Relaxed structures: P-3m1 CaMg2Sb2(0001) on Pm-3m BaSnO3(110)

5 cells of CaMg2Sb2(0001) on 4 of BaSnO3(110), with [1-100] along [001]; the film is strained by +2.4% and +0.3% in the plane and −0.7% along its normal. The learned potential PET-MAD placed the film on the substrate, for up to three pairs of terminations. DFT then relaxed up to 6 Å on each side of the interface, with the rest of the substrate held and the rest of the film rigid, and the same atoms of each slab alone.

The interface (28 Ba, 15 Ca, 30 Mg, 84 O, 30 Sb and 28 Sn atoms), relaxed in r2SCAN+rVV10:
215
Lattice="-8.2465 0 0 -4.1233 -11.6624 0 0 0 56" pbc="T T F"
O -10.307 -7.192 7.032
O -6.184 -7.192 7.032
O -6.184 -1.361 7.032
O -2.061 -1.361 7.032
Ba -8.245 -5.979 8.041
Ba -4.122 -5.979 8.041
Ba -8.245 -0.147 8.041
Ba -4.122 -0.147 8.041
O -8.245 -9.041 8.184
O -4.122 -9.041 8.184
O -8.245 -3.21 8.184
O -4.122 -3.21 8.184
Sn -10.307 -8.688 8.282
Sn -6.183 -8.688 8.282
Sn -6.183 -2.857 8.282
Sn -2.06 -2.857 8.282
O -10.308 -10.358 9.48
O -6.185 -10.358 9.48
O -6.185 -4.527 9.48
O -2.061 -4.527 9.48
O -10.312 -7.433 9.853
O -6.188 -7.433 9.853
O -6.188 -1.601 9.853
O -2.065 -1.601 9.853
O -8.247 -11.645 11.112
O -4.124 -11.645 11.112
Sn -10.309 -5.837 11.116
O -8.247 -5.814 11.112
Sn -6.185 -5.837 11.116
O -4.124 -5.814 11.112
Sn -6.185 -0.006 11.116
Sn -2.062 -0.006 11.116
Ba -8.249 -8.774 11.162
Ba -4.126 -8.774 11.162
Ba -8.249 -2.942 11.162
Ba -4.126 -2.942 11.162
O -10.308 -10.205 12.585
O -6.185 -10.205 12.585
O -10.308 -7.289 12.585
O -6.185 -7.289 12.585
O -6.185 -4.373 12.585
O -2.062 -4.373 12.585
O -6.185 -1.458 12.585
O -2.062 -1.458 12.585
Sn -10.308 -8.747 14.042
O -8.246 -8.747 14.042
Sn -6.185 -8.747 14.042
O -4.123 -8.747 14.042
Ba -8.247 -5.831 14.042
Ba -4.123 -5.831 14.042
O -8.247 -2.916 14.042
Sn -6.185 -2.916 14.042
O -4.123 -2.916 14.042
Sn -2.062 -2.916 14.042
Ba -4.123 0 14.042
Ba 0 0 14.042
O -10.308 -10.205 15.5
O -6.185 -10.205 15.5
O -10.308 -7.289 15.5
O -6.185 -7.289 15.5
O -6.185 -4.373 15.5
O -2.062 -4.373 15.5
O -6.185 -1.458 15.5
O -2.062 -1.458 15.5
Ba -8.246 -8.747 16.958
Ba -4.123 -8.747 16.958
O -8.247 -5.831 16.958
Sn -6.185 -5.831 16.958
O -4.123 -5.831 16.958
Sn -2.062 -5.831 16.958
Ba -8.247 -2.916 16.958
Ba -4.123 -2.916 16.958
Sn -6.185 0 16.958
O -4.123 0 16.958
Sn -2.062 0 16.958
O 0 0 16.958
O -10.308 -10.205 18.416
O -6.185 -10.205 18.416
O -10.308 -7.289 18.416
O -6.185 -7.289 18.416
O -6.185 -4.373 18.416
O -2.062 -4.373 18.416
O -6.185 -1.458 18.416
O -2.062 -1.458 18.416
Sn -10.308 -8.747 19.874
O -8.246 -8.747 19.874
Sn -6.185 -8.747 19.874
O -4.123 -8.747 19.874
Ba -8.247 -5.831 19.874
Ba -4.123 -5.831 19.874
O -8.247 -2.916 19.874
Sn -6.185 -2.916 19.874
O -4.123 -2.916 19.874
Sn -2.062 -2.916 19.874
Ba -4.123 0 19.874
Ba 0 0 19.874
O -10.308 -10.205 21.331
O -6.185 -10.205 21.331
O -10.308 -7.289 21.331
O -6.185 -7.289 21.331
O -6.185 -4.373 21.331
O -2.062 -4.373 21.331
O -6.185 -1.458 21.331
O -2.062 -1.458 21.331
Ba -8.217 -8.761 22.744
Ba -4.155 -8.754 22.74
O -8.245 -11.652 22.795
O -4.128 -11.638 22.801
O -4.135 -5.852 22.799
O -8.237 -5.827 22.789
Sn -6.186 -5.823 22.784
Sn -2.063 -5.817 22.785
Ba -8.312 -2.947 22.836
Ba -4.056 -2.945 22.84
Sn -6.187 -0.015 22.755
Sn -2.064 -0.026 22.827
O -6.216 -7.379 24.095
O -6.202 -1.497 24.124
O -10.276 -7.321 24.183
O -10.302 -10.305 24.339
O -2.073 -4.47 24.304
O -2.042 -1.532 24.262
O -6.202 -10.28 24.367
O -6.175 -4.516 24.41
O -4.146 -8.899 25.573
Sn -10.311 -8.727 25.567
Sn -6.184 -8.642 25.645
O -4.18 -2.995 25.643
Sn -6.186 -2.835 25.623
O -8.227 -8.929 25.673
Ba -8.318 -5.848 25.713
Ba -4.065 -5.819 25.746
O -8.181 -3.062 25.673
Ba -8.248 -0.053 25.694
Ba -4.153 -0.068 25.71
Sn -2.054 -2.813 26.032
O -6.21 -7.047 26.853
O -6.238 -1.381 26.972
O -2.073 -0.915 26.986
O -10.345 -7.565 27.123
Mg -2.121 -0.057 28.717
Mg -10.342 -8.601 28.762
Mg -6.198 -6.84 28.75
Mg -6.17 -1.822 28.815
Mg -2.01 -4.196 28.892
Sb -4.826 -9.201 29.513
Sb -4.794 -4.337 29.457
Sb -8.91 -11.124 29.603
Sb -8.857 -6.483 29.873
Sb -8.848 -2.03 30.041
Ca -11.581 -11.219 31.429
Ca -7.476 -8.986 31.411
Ca -3.46 -6.648 31.394
Ca -3.492 -1.956 31.434
Ca -7.339 -4.33 31.494
Sb -6.124 -11.316 33.294
Sb -10.248 -8.959 33.302
Sb -6.116 -6.658 33.309
Sb -2.003 -4.307 33.273
Sb -6.128 -1.967 33.305
Mg -8.855 -11.311 34.178
Mg -4.732 -8.978 34.178
Mg -8.855 -6.646 34.178
Mg -4.732 -4.313 34.178
Mg -8.855 -1.981 34.178
Mg -6.123 -11.312 36.167
Mg -10.246 -8.979 36.167
Mg -6.123 -6.647 36.167
Mg -2 -4.314 36.167
Mg -6.123 -1.982 36.167
Sb -8.859 -11.311 37.078
Sb -4.736 -8.979 37.078
Sb -8.859 -6.646 37.078
Sb -4.736 -4.314 37.078
Sb -8.859 -1.982 37.078
Ca -11.614 -11.312 38.915
Ca -7.49 -8.979 38.915
Ca -3.367 -6.647 38.915
Ca -7.49 -4.314 38.915
Ca -3.367 -1.982 38.915
Sb -6.121 -11.31 40.751
Sb -10.244 -8.978 40.751
Sb -6.121 -6.646 40.751
Sb -1.998 -4.313 40.751
Sb -6.121 -1.981 40.751
Mg -8.855 -11.311 41.662
Mg -4.732 -8.978 41.662
Mg -8.855 -6.646 41.662
Mg -4.732 -4.313 41.662
Mg -8.855 -1.981 41.662
Mg -6.123 -11.312 43.651
Mg -10.246 -8.979 43.651
Mg -6.123 -6.647 43.651
Mg -2 -4.314 43.651
Mg -6.123 -1.982 43.651
Sb -8.859 -11.311 44.562
Sb -4.736 -8.979 44.562
Sb -8.859 -6.646 44.562
Sb -4.736 -4.314 44.562
Sb -8.859 -1.982 44.562
Ca -11.605 -11.313 46.364
Ca -7.482 -8.981 46.364
Ca -3.359 -6.648 46.364
Ca -7.482 -4.316 46.364
Ca -3.359 -1.983 46.364
Sb -6.127 -11.313 48.305
Sb -10.25 -8.98 48.305
Sb -6.127 -6.648 48.305
Sb -2.004 -4.315 48.305
Sb -6.127 -1.983 48.305
Mg -8.861 -11.31 48.861
Mg -4.738 -8.978 48.861
Mg -8.861 -6.645 48.861
Mg -4.738 -4.313 48.861
Mg -8.861 -1.98 48.861

The strained slab of P-3m1 CaMg2Sb2(0001) alone (15 Ca, 30 Mg and 30 Sb atoms), relaxed in r2SCAN+rVV10:
75
Lattice="-8.2465 0 0 -4.1233 -11.6624 0 0 0 33.6" pbc="T T F"
Mg -5.912 -11.517 6.86
Mg -10.035 -9.184 6.857
Mg -5.911 -6.851 6.862
Mg -1.79 -4.52 6.859
Mg -5.913 -2.187 6.858
Sb -8.644 -11.518 7.408
Sb -4.519 -9.185 7.41
Sb -8.644 -6.852 7.412
Sb -4.52 -4.519 7.409
Sb -8.645 -2.188 7.409
Ca -11.409 -11.521 9.348
Ca -3.161 -6.857 9.348
Ca -7.284 -4.522 9.35
Ca -7.287 -9.19 9.35
Ca -3.162 -2.192 9.35
Sb -5.91 -11.522 11.156
Sb -10.033 -9.189 11.156
Sb -5.91 -6.857 11.156
Sb -1.787 -4.523 11.156
Sb -5.91 -2.191 11.156
Mg -8.643 -11.522 12.059
Mg -4.52 -9.189 12.059
Mg -8.643 -6.857 12.059
Mg -4.52 -4.524 12.059
Mg -8.643 -2.192 12.059
Mg -5.911 -11.523 14.049
Mg -10.034 -9.19 14.049
Mg -5.911 -6.858 14.049
Mg -1.788 -4.525 14.049
Mg -5.911 -2.193 14.049
Sb -8.647 -11.522 14.96
Sb -4.524 -9.19 14.96
Sb -8.647 -6.857 14.96
Sb -4.524 -4.525 14.96
Sb -8.647 -2.192 14.96
Ca -11.402 -11.523 16.797
Ca -7.278 -9.19 16.797
Ca -3.155 -6.858 16.797
Ca -7.278 -4.525 16.797
Ca -3.155 -2.193 16.797
Sb -5.909 -11.521 18.633
Sb -10.032 -9.189 18.633
Sb -5.909 -6.856 18.633
Sb -1.786 -4.524 18.633
Sb -5.909 -2.191 18.633
Mg -8.643 -11.522 19.544
Mg -4.52 -9.189 19.544
Mg -8.643 -6.857 19.544
Mg -4.52 -4.524 19.544
Mg -8.643 -2.192 19.544
Mg -5.911 -11.523 21.533
Mg -10.034 -9.19 21.533
Mg -5.911 -6.858 21.533
Mg -1.788 -4.525 21.533
Mg -5.911 -2.193 21.533
Sb -8.647 -11.522 22.444
Sb -4.524 -9.19 22.444
Sb -8.647 -6.857 22.444
Sb -4.524 -4.525 22.444
Sb -8.647 -2.192 22.444
Ca -11.393 -11.524 24.246
Ca -7.27 -9.192 24.246
Ca -3.147 -6.859 24.246
Ca -7.27 -4.527 24.246
Ca -3.147 -2.194 24.246
Sb -5.915 -11.524 26.187
Sb -10.038 -9.191 26.187
Sb -5.915 -6.859 26.187
Sb -1.792 -4.526 26.187
Sb -5.915 -2.194 26.187
Mg -8.649 -11.521 26.743
Mg -4.526 -9.189 26.743
Mg -8.649 -6.856 26.743
Mg -4.526 -4.524 26.743
Mg -8.649 -2.191 26.743
